Relaxed structures from a DFT study of the etch step (*Si)SiCl3 → *SiCl + SiCl2(g) (SiCl2 leaving; once the site has reacted with 2 HCl) on Si0.5Ge0.5(100)-(2×1), with one Cl on each dimer atom

They can include metastable forms and reference structures, such as a clean host or a free molecule. Learned potentials proposed many of the starting structures, and made any amorphous part.

A slab (Cl8Ge28H18Si27), relaxed in r2SCAN+rVV10 with the first 32 atoms held:
81
Lattice="11.0667 0 0 0 11.0667 0 0 0 27.5" pbc="T T F"
H 3.596 0.844 6.008
H 9.13 0.837 6.005
H 4.705 1.918 6.013
H 10.255 1.961 6.027
H 0.814 3.578 6.035
H 6.37 3.603 6.013
H 1.926 4.693 6.019
H 7.489 4.716 6.039
H 9.122 6.337 6.039
H 3.593 6.367 6
H 4.722 7.495 6.027
H 10.248 7.492 6.04
H 0.82 9.111 6.042
H 6.348 9.117 6.04
H 1.931 10.231 6.012
H 7.464 10.232 6.009
Ge 2.767 0 6.954
Ge 8.3 0 6.954
Si 0 2.767 6.954
Ge 5.533 2.767 6.954
Ge 2.767 5.533 6.954
Si 8.3 5.533 6.954
Si 0 8.3 6.954
Si 5.533 8.3 6.954
Si 1.383 1.383 8.337
Ge 6.917 1.383 8.337
Si 4.15 4.15 8.337
Ge 9.683 4.15 8.337
Si 1.383 6.917 8.337
Si 6.917 6.917 8.337
Ge 4.15 9.683 8.337
Ge 9.683 9.683 8.337
Si 2.727 2.802 9.662
Si 0.012 5.524 9.72
Ge 5.541 5.53 9.714
Ge 2.765 8.273 9.734
Si 8.268 8.289 9.68
Si 5.544 11.058 9.692
Ge 0.003 0.043 9.757
Ge 8.334 2.751 9.788
Ge 4.115 1.375 10.981
Si 1.405 9.692 11.047
Si 1.358 4.122 11.096
Si 6.928 4.166 11.075
Ge 9.597 6.882 11.068
Ge 6.941 9.7 11.102
Si 9.724 1.409 11.218
Ge 4.186 6.919 11.21
Ge 5.558 2.745 12.355
Ge 0.004 8.314 12.366
Si 2.762 11.055 12.369
Ge 2.733 5.459 12.547
Si 8.173 5.52 12.507
Si 0.047 2.77 12.568
Si 5.578 8.375 12.554
Ge 8.365 11.053 12.61
Si 1.425 1.271 13.841
Ge 4.131 3.975 13.846
Si 4.136 9.771 13.799
Ge 6.843 1.388 13.912
Ge 9.665 4.22 13.878
Ge 1.325 6.926 13.881
Si 7.016 7.1 13.919
Si 9.865 9.681 13.901
H 5.024 4.741 14.798
Ge 2.331 8.808 15.031
Si 5.022 0.423 15.12
Ge 3.251 2.124 15.101
Si 10.588 6.034 15.144
Ge 8.957 7.866 15.097
Si 0.596 10.55 15.107
Ge 8.05 3.019 15.241
Cl 5.827 6.731 15.593
H 7.101 4.032 15.893
Cl 9.034 1.993 16.86
Cl 5.518 10.964 17.033
Cl 2.753 2.746 17.111
Cl 11.019 5.518 17.074
Cl 2.859 8.271 17.059
Cl 8.452 8.409 17.126
Cl 0.363 10.861 17.114

A slab (Cl8Ge28H18Si27), relaxed in r2SCAN+rVV10 with the first 32 atoms held:
81
Lattice="11.0667 0 0 0 11.0667 0 0 0 27.5" pbc="T T F"
H 3.596 0.844 6.008
H 9.13 0.837 6.006
H 4.704 1.918 6.013
H 10.255 1.961 6.027
H 0.814 3.578 6.035
H 6.37 3.603 6.013
H 1.926 4.693 6.019
H 7.489 4.716 6.039
H 9.122 6.337 6.039
H 3.593 6.368 6
H 4.722 7.494 6.027
H 10.248 7.492 6.04
H 0.82 9.111 6.042
H 6.348 9.117 6.04
H 1.931 10.231 6.012
H 7.464 10.232 6.009
Ge 2.767 0 6.954
Ge 8.3 0 6.954
Si 0 2.767 6.954
Ge 5.533 2.767 6.954
Ge 2.767 5.533 6.954
Si 8.3 5.533 6.954
Si 0 8.3 6.954
Si 5.533 8.3 6.954
Si 1.383 1.383 8.337
Ge 6.917 1.383 8.337
Si 4.15 4.15 8.337
Ge 9.683 4.15 8.337
Si 1.383 6.917 8.337
Si 6.917 6.917 8.337
Ge 4.15 9.683 8.337
Ge 9.683 9.683 8.337
Si 2.727 2.802 9.661
Si 0.013 5.524 9.72
Ge 5.541 5.53 9.713
Ge 2.764 8.273 9.734
Si 8.268 8.29 9.68
Si 5.545 11.057 9.691
Ge 0.003 0.043 9.757
Ge 8.334 2.751 9.787
Ge 4.113 1.373 10.979
Si 1.404 9.692 11.047
Si 1.359 4.122 11.097
Si 6.927 4.165 11.073
Ge 9.597 6.882 11.068
Ge 6.942 9.701 11.102
Si 9.724 1.408 11.219
Ge 4.187 6.92 11.209
Ge 5.555 2.744 12.351
Ge 0.003 8.315 12.366
Si 2.761 11.055 12.37
Ge 2.734 5.46 12.547
Si 8.172 5.521 12.505
Si 0.047 2.77 12.569
Si 5.579 8.375 12.553
Ge 8.366 11.054 12.612
Si 1.424 1.27 13.843
Ge 4.134 3.974 13.844
Si 4.137 9.771 13.797
Ge 6.841 1.39 13.909
Ge 9.663 4.221 13.875
Ge 1.325 6.925 13.879
Si 7.016 7.1 13.918
Si 9.866 9.682 13.905
H 5.035 4.733 14.795
Ge 2.335 8.805 15.029
Si 5.022 0.424 15.118
Ge 3.252 2.124 15.1
Si 10.588 6.033 15.142
Ge 8.957 7.865 15.097
Si 0.6 10.547 15.111
Ge 8.056 3.014 15.238
Cl 5.826 6.728 15.59
H 7.119 4.018 15.921
Cl 9.065 1.958 16.822
Cl 5.521 10.965 17.03
Cl 2.754 2.746 17.11
Cl 11.017 5.512 17.072
Cl 2.866 8.261 17.054
Cl 8.452 8.407 17.126
Cl 0.385 10.844 17.123

A slab (Cl8Ge28H18Si27), relaxed in r2SCAN+rVV10 with the first 32 atoms held:
81
Lattice="11.0667 0 0 0 11.0667 0 0 0 27.5" pbc="T T F"
H 3.596 0.844 6.008
H 9.13 0.837 6.006
H 4.704 1.918 6.013
H 10.255 1.961 6.027
H 0.814 3.578 6.035
H 6.37 3.603 6.013
H 1.926 4.693 6.019
H 7.489 4.716 6.039
H 9.122 6.337 6.039
H 3.593 6.368 6
H 4.722 7.494 6.027
H 10.248 7.492 6.04
H 0.82 9.111 6.042
H 6.348 9.117 6.04
H 1.931 10.231 6.012
H 7.464 10.232 6.009
Ge 2.767 0 6.954
Ge 8.3 0 6.954
Si 0 2.767 6.954
Ge 5.533 2.767 6.954
Ge 2.767 5.533 6.954
Si 8.3 5.533 6.954
Si 0 8.3 6.954
Si 5.533 8.3 6.954
Si 1.383 1.383 8.337
Ge 6.917 1.383 8.337
Si 4.15 4.15 8.337
Ge 9.683 4.15 8.337
Si 1.383 6.917 8.337
Si 6.917 6.917 8.337
Ge 4.15 9.683 8.337
Ge 9.683 9.683 8.337
Si 2.727 2.802 9.661
Si 0.011 5.524 9.719
Ge 5.542 5.53 9.715
Ge 2.765 8.273 9.734
Si 8.267 8.289 9.681
Si 5.545 11.057 9.691
Ge 0.002 0.044 9.757
Ge 8.333 2.752 9.788
Ge 4.115 1.374 10.979
Si 1.404 9.692 11.045
Si 1.357 4.123 11.095
Si 6.928 4.165 11.077
Ge 9.595 6.879 11.069
Ge 6.94 9.699 11.103
Si 9.723 1.408 11.218
Ge 4.185 6.918 11.21
Ge 5.556 2.744 12.355
Ge 0.004 8.313 12.363
Si 2.763 11.054 12.368
Ge 2.731 5.46 12.547
Si 8.173 5.518 12.512
Si 0.048 2.769 12.568
Si 5.577 8.373 12.556
Ge 8.363 11.053 12.609
Si 1.428 1.272 13.838
Ge 4.132 3.978 13.844
Si 4.134 9.769 13.801
Ge 6.843 1.389 13.912
Ge 9.668 4.217 13.88
Ge 1.324 6.927 13.88
Si 7.014 7.098 13.925
Si 9.864 9.681 13.897
H 5.029 4.755 14.783
Ge 2.324 8.812 15.032
Si 5.022 0.422 15.119
Ge 3.255 2.126 15.1
Si 10.589 6.033 15.143
Ge 8.959 7.865 15.097
Si 0.591 10.555 15.103
Ge 8.042 3.028 15.239
Cl 5.825 6.738 15.602
H 7.083 4.055 15.853
Cl 8.99 2.031 16.896
Cl 5.516 10.958 17.031
Cl 2.756 2.748 17.109
Cl 11.018 5.523 17.074
Cl 2.837 8.287 17.066
Cl 8.469 8.408 17.129
Cl 0.334 10.883 17.104

A slab (Cl8Ge28H18Si27), relaxed in r2SCAN+rVV10 with the first 32 atoms held:
81
Lattice="11.0667 0 0 0 11.0667 0 0 0 27.5" pbc="T T F"
H 3.596 0.844 6.008
H 9.13 0.837 6.005
H 4.705 1.918 6.013
H 10.255 1.961 6.027
H 0.814 3.578 6.035
H 6.37 3.603 6.013
H 1.926 4.693 6.019
H 7.489 4.716 6.039
H 9.122 6.337 6.039
H 3.593 6.367 6
H 4.722 7.495 6.027
H 10.248 7.492 6.04
H 0.82 9.111 6.042
H 6.348 9.117 6.04
H 1.931 10.231 6.012
H 7.464 10.232 6.009
Ge 2.767 0 6.954
Ge 8.3 0 6.954
Si 0 2.767 6.954
Ge 5.533 2.767 6.954
Ge 2.767 5.533 6.954
Si 8.3 5.533 6.954
Si 0 8.3 6.954
Si 5.533 8.3 6.954
Si 1.383 1.383 8.337
Ge 6.917 1.383 8.337
Si 4.15 4.15 8.337
Ge 9.683 4.15 8.337
Si 1.383 6.917 8.337
Si 6.917 6.917 8.337
Ge 4.15 9.683 8.337
Ge 9.683 9.683 8.337
Si 2.726 2.802 9.661
Si 0.013 5.524 9.721
Ge 5.54 5.531 9.713
Ge 2.764 8.274 9.735
Si 8.268 8.29 9.679
Si 5.545 11.057 9.692
Ge 0.003 0.043 9.758
Ge 8.334 2.751 9.788
Ge 4.11 1.371 10.978
Si 1.404 9.692 11.049
Si 1.359 4.12 11.098
Si 6.927 4.166 11.072
Ge 9.598 6.884 11.067
Ge 6.945 9.701 11.103
Si 9.725 1.409 11.219
Ge 4.187 6.921 11.21
Ge 5.553 2.744 12.346
Ge 0.002 8.317 12.37
Si 2.759 11.056 12.374
Ge 2.735 5.459 12.547
Si 8.171 5.524 12.501
Si 0.046 2.769 12.571
Si 5.581 8.375 12.554
Ge 8.368 11.054 12.615
Ge 4.135 3.974 13.844
Si 4.14 9.771 13.797
Si 1.423 1.27 13.852
Ge 6.838 1.393 13.904
Ge 9.66 4.225 13.871
Ge 1.325 6.923 13.879
Si 7.02 7.1 13.918
Si 9.869 9.685 13.913
H 5.045 4.728 14.79
Ge 2.341 8.798 15.027
Si 5.023 0.425 15.119
Ge 3.253 2.126 15.102
Si 10.588 6.032 15.142
Ge 8.96 7.866 15.099
Si 0.609 10.541 15.121
Ge 8.07 3.001 15.236
Cl 5.838 6.716 15.592
H 7.158 3.978 15.987
Cl 9.14 1.884 16.739
Cl 2.882 8.241 17.047
Cl 5.527 10.968 17.031
Cl 2.759 2.75 17.113
Cl 11.014 5.506 17.071
Cl 8.454 8.405 17.129
Cl 0.421 10.813 17.14
